Relaxed surfaces of NbGe2 (Fddd)

Miller indices refer to the conventional cell with roughly a = 8.6 Å, b = 5.0 Å, c = 9.0 Å. A slab's termination, or an adsorbate's site, needn't be the most stable one. Unless it was free, the lattice is the bulk crystal's, which may come from another functional.

A (311) slab (20 Ge and 10 Nb atoms), relaxed in r2SCAN:
30
Lattice="5.076 0 0 -1.3979 7.8862 0 0 0 25.3297" pbc="T T F"
Ge 1.314 1.182 7.474
Ge 3.627 6.403 7.451
Nb 2.519 3.7 7.799
Ge -0.012 4.293 7.789
Ge 3.834 1.426 8.004
Nb 1.133 6.777 8.251
Ge 1.144 2.664 9.793
Nb 0.025 0.043 9.972
Ge 2.509 5.356 9.983
Ge 2.549 0.543 10.536
Nb 3.719 3.075 10.534
Ge -0.047 5.648 10.457
Ge 2.426 6.905 12.318
Ge 0.005 1.717 12.403
Nb 1.257 4.306 12.391
Ge 2.534 2.032 12.927
Nb -0.117 7.329 12.939
Ge 3.79 4.73 13.011
Nb 3.895 0.674 14.796
Ge -0.011 3.206 14.793
Ge 1.187 5.987 14.873
Ge 3.707 6.279 15.347
Nb 2.513 3.706 15.357
Ge 1.394 1.085 15.537
Nb 0.008 4.859 17.079
Ge 3.78 2.323 17.326
Nb 0.019 0.049 17.531
Ge 1.153 7.342 17.541
Ge 1.224 2.567 17.856
Ge 2.589 5.232 17.878

A (111) slab (32 Ge and 16 Nb atoms), relaxed in r2SCAN with the first 20 atoms held:
48
Lattice="5.076 0 0 2.4521 9.8855 0 0 0 30.3918" pbc="T T F"
Ge 3.85 0.291 12.512
Ge 5.076 5.234 12.512
Nb 1.312 1.039 12.878
Nb 2.538 5.982 12.878
Nb 3.85 3.033 13.854
Nb 5.076 7.975 13.854
Ge 1.312 3.781 14.22
Ge 2.538 8.723 14.22
Ge 2.624 0.832 15.196
Ge 3.85 5.775 15.196
Ge 5.162 1.33 15.44
Ge 6.388 6.273 15.44
Ge 2.624 3.324 16.415
Ge 3.85 8.266 16.415
Nb 5.162 4.072 16.781
Nb 6.388 9.014 16.781
Nb 1.398 1.123 17.757
Nb 2.624 6.065 17.757
Ge 3.936 1.871 18.123
Ge 5.162 6.813 18.123
Ge 5.775 6.104 7.313
Ge 2.714 4.792 7.503
Ge 3.179 0.49 7.928
Ge 1.161 2.704 8.393
Ge 2.535 7.638 8.373
Nb 3.759 2.9 9.015
Nb 5.049 8.05 9.066
Nb 1.251 5.042 10.017
Ge 3.787 5.726 10.005
Nb 0.028 0.07 10.055
Ge 2.496 0.847 10.325
Ge 5.169 2.747 11.235
Ge 6.379 7.665 11.241
Ge 2.627 3.345 11.525
Ge 3.81 8.205 11.548
Ge 1.348 3.858 19.094
Ge 2.521 8.651 19.094
Ge 3.845 4.406 19.424
Ge 5.058 9.288 19.371
Ge 5.262 1.338 20.303
Nb 2.666 2.055 20.598
Nb 3.903 7.013 20.617
Ge 6.446 6.368 20.974
Nb 5.232 3.935 21.558
Nb 6.425 9.176 21.565
Ge 3.924 9.384 22.118
Ge 2.707 4.443 22.208
Ge 4.642 1.647 22.739

A (100) slab (16 Ge and 8 Nb atoms), relaxed in r2SCAN:
24
Lattice="4.9894 0 0 -2.4947 4.4207 0 0 0 31.9841" pbc="T T F"
Ge -1.247 2.21 7.629
Nb 2.495 0 8.502
Ge 1.247 2.21 8.96
Ge 0 0 9.524
Nb -1.247 2.21 10.54
Ge 2.495 0 11.298
Ge 1.247 2.21 11.822
Nb 0 0 12.723
Ge -1.247 2.21 13.497
Ge 2.495 0 14.079
Nb 1.247 2.21 14.892
Ge 0 0 15.712
Ge -1.247 2.21 16.272
Nb 2.495 0 17.092
Ge 1.247 2.21 17.905
Ge 0 0 18.487
Nb -1.247 2.21 19.261
Ge 2.495 0 20.162
Ge 1.247 2.21 20.686
Nb 0 0 21.444
Ge -1.247 2.21 22.46
Ge 2.495 0 23.024
Nb 1.247 2.21 23.482
Ge 0 0 24.355

A (111) slab (32 Ge and 16 Nb atoms), relaxed in r2SCAN:
48
Lattice="5.076 0 0 2.4521 9.8855 0 0 0 30.6355" pbc="T T F"
Ge 5.852 6.239 7.368
Ge 2.682 4.805 7.492
Ge 1.191 2.67 8.426
Ge 2.566 7.803 8.395
Nb 3.799 3.163 9.1
Nb 5.092 8.064 9.112
Ge 2.583 0.857 9.718
Nb 0.042 0.136 10.032
Nb 1.266 5.095 10.02
Ge 3.804 5.823 10.004
Ge 5.249 2.779 11.229
Ge 6.448 7.732 11.253
Ge 2.665 3.407 11.546
Ge 3.874 8.387 11.573
Ge 3.804 0.45 12.411
Ge 5.053 5.358 12.46
Nb 1.294 1.08 12.906
Nb 2.533 6.031 12.898
Nb 3.847 3.049 13.882
Nb 5.08 7.998 13.886
Ge 1.303 3.808 14.184
Ge 2.525 8.774 14.179
Ge 2.631 0.809 15.183
Ge 3.851 5.758 15.187
Ge 5.161 1.346 15.448
Ge 6.381 6.295 15.452
Ge 2.633 3.296 16.451
Ge 3.863 8.216 16.457
Nb 6.384 8.991 16.749
Nb 5.165 4.056 16.754
Nb 1.403 1.074 17.738
Nb 2.642 6.025 17.729
Ge 3.959 1.746 18.176
Ge 5.208 6.654 18.225
Ge 1.271 3.697 19.09
Ge 2.514 8.603 19.063
Ge 3.763 4.325 19.407
Ge 5.016 9.258 19.382
Ge 5.208 1.282 20.631
Nb 2.669 2.009 20.615
Nb 3.894 6.969 20.604
Ge 6.429 6.247 20.918
Nb 5.213 3.942 21.535
Nb 6.372 8.925 21.524
Ge 2.744 4.434 22.21
Ge 3.822 9.187 22.241
Ge 1.254 2.3 23.144
Ge 3.16 0.865 23.267
